Relaxed surfaces of Al3NiCu (P3m1)

Miller indices refer to the conventional cell with roughly a = 4.0 Å, c = 5.0 Å. A slab's termination, or an adsorbate's site, needn't be the most stable one. Unless it was free, the lattice is the bulk crystal's, which may come from another functional.

A (11-20) slab (12 Al, 4 Cu and 4 Ni atoms), relaxed in RPBE:
20
Lattice="4.9648 0 0 0 7.1667 0 0 0 20.3466" pbc="T T F"
Cu 4.223 2.396 7.049
Al 3.181 4.791 7.032
Al 0.164 7.141 6.993
Al 1.72 2.46 7.071
Ni 0.685 4.77 7.156
Al 3.152 1.192 9.068
Al 0.13 3.564 9.125
Al 1.723 5.955 9.114
Ni 0.684 1.161 9.173
Cu 4.197 5.987 9.181
Al 1.723 2.372 11.232
Cu 4.197 2.403 11.166
Ni 0.684 4.744 11.173
Al 0.13 7.147 11.222
Al 3.152 4.776 11.279
Ni 0.685 1.186 13.191
Al 3.181 1.208 13.315
Al 1.72 6.043 13.276
Cu 4.223 5.979 13.298
Al 0.164 3.558 13.353

A (11-20) slab with H added as an adsorbate (12 Al, 4 Cu, 1 H and 4 Ni atoms), relaxed in RPBE with the first 10 atoms held:
21
Lattice="4.9648 0 0 0 7.1667 0 0 0 20.3466" pbc="T T F"
Al 0.164 7.141 5.743
Cu 4.223 2.396 5.799
Al 1.72 2.46 5.821
Al 3.181 4.791 5.782
Ni 0.685 4.77 5.906
Al 3.152 1.192 7.818
Ni 0.684 1.161 7.923
Al 0.13 3.564 7.875
Al 1.723 5.955 7.864
Cu 4.197 5.987 7.931
Al 1.724 2.384 9.917
Cu 4.202 2.408 9.942
Ni 0.694 4.732 9.938
Al 3.149 4.798 10.009
Al 0.181 7.146 9.979
Al 3.171 1.101 11.934
Ni 0.702 1.246 11.975
Al 0.134 3.589 12.077
Cu 4.212 5.946 12.057
Al 1.704 6.013 12.066
H 1.044 2.369 13.073

A (11-20) slab with H added as an adsorbate (12 Al, 4 Cu, 1 H and 4 Ni atoms), relaxed in RPBE with the first 10 atoms held:
21
Lattice="4.9648 0 0 0 7.1667 0 0 0 20.3466" pbc="T T F"
Al 0.164 7.141 5.743
Cu 4.223 2.396 5.799
Al 1.72 2.46 5.821
Al 3.181 4.791 5.782
Ni 0.685 4.77 5.906
Al 3.152 1.192 7.818
Ni 0.684 1.161 7.923
Al 0.13 3.564 7.875
Al 1.723 5.955 7.864
Cu 4.197 5.987 7.931
Cu 4.198 2.413 9.924
Ni 0.701 4.742 9.949
Al 3.173 4.74 9.942
Al 1.732 2.336 9.973
Al 4.96 7.151 9.967
Al 1.771 6.155 11.779
Ni 0.702 1.194 11.922
Al 3.202 1.237 12.12
Al 0.142 3.531 12.071
Cu 4.24 5.928 12.071
H 4.324 4.66 13.185

A (11-20) slab with H added as an adsorbate (12 Al, 4 Cu, 1 H and 4 Ni atoms), relaxed in RPBE with the first 10 atoms held:
21
Lattice="4.9648 0 0 0 7.1667 0 0 0 20.3466" pbc="T T F"
Al 0.164 7.141 5.743
Cu 4.223 2.396 5.799
Al 1.72 2.46 5.821
Al 3.181 4.791 5.782
Ni 0.685 4.77 5.906
Al 3.152 1.192 7.818
Ni 0.684 1.161 7.923
Al 0.13 3.564 7.875
Al 1.723 5.955 7.864
Cu 4.197 5.987 7.931
Cu 4.195 2.391 9.94
Al 0.136 7.145 9.945
Al 1.705 2.367 9.955
Ni 0.689 4.747 9.979
Al 3.168 4.749 9.98
Ni 0.641 1.126 11.994
Al 3.134 1.255 12.029
Al 1.751 5.999 11.99
Al 0.198 3.523 12.138
Cu 4.228 5.965 12.071
H 0.401 7.023 13.021

A (11-20) slab with OH added as an adsorbate (12 Al, 4 Cu, 1 H, 4 Ni and 1 O atoms), relaxed in RPBE with the first 10 atoms held:
22
Lattice="4.9648 0 0 0 7.1667 0 0 0 20.3466" pbc="T T F"
Al 0.164 7.141 5.743
Cu 4.223 2.396 5.799
Al 1.72 2.46 5.821
Al 3.181 4.791 5.782
Ni 0.685 4.77 5.906
Al 3.152 1.192 7.818
Ni 0.684 1.161 7.923
Al 0.13 3.564 7.875
Al 1.723 5.955 7.864
Cu 4.197 5.987 7.931
Cu 4.179 2.386 9.925
Al 0.199 7.165 9.923
Al 1.72 2.367 9.953
Ni 0.647 4.743 9.988
Al 3.118 4.758 10.004
Cu 4.142 6.117 11.844
Ni 0.643 1.148 11.934
Al 3.126 1.257 12.109
Al 0.307 3.496 12.102
Al 1.694 6.015 12.062
O 1.201 4.624 13.336
H 1.834 4.243 13.97

A (11-20) slab with OH added as an adsorbate (12 Al, 4 Cu, 1 H, 4 Ni and 1 O atoms), relaxed in RPBE with the first 10 atoms held:
22
Lattice="4.9648 0 0 0 7.1667 0 0 0 20.3466" pbc="T T F"
Al 0.164 7.141 5.743
Cu 4.223 2.396 5.799
Al 1.72 2.46 5.821
Al 3.181 4.791 5.782
Ni 0.685 4.77 5.906
Al 3.152 1.192 7.818
Ni 0.684 1.161 7.923
Al 0.13 3.564 7.875
Al 1.723 5.955 7.864
Cu 4.197 5.987 7.931
Al 1.741 2.325 9.948
Cu 4.201 2.416 9.935
Al 4.942 7.163 9.938
Ni 0.692 4.733 10.006
Al 3.174 4.73 9.959
Al 1.776 6.196 11.723
Ni 0.698 1.187 11.884
Cu 4.214 6.063 12.004
Al 3.186 1.277 12.126
Al 0.275 3.488 12.113
O 4.937 4.535 13.537
H 4.398 4.234 14.285
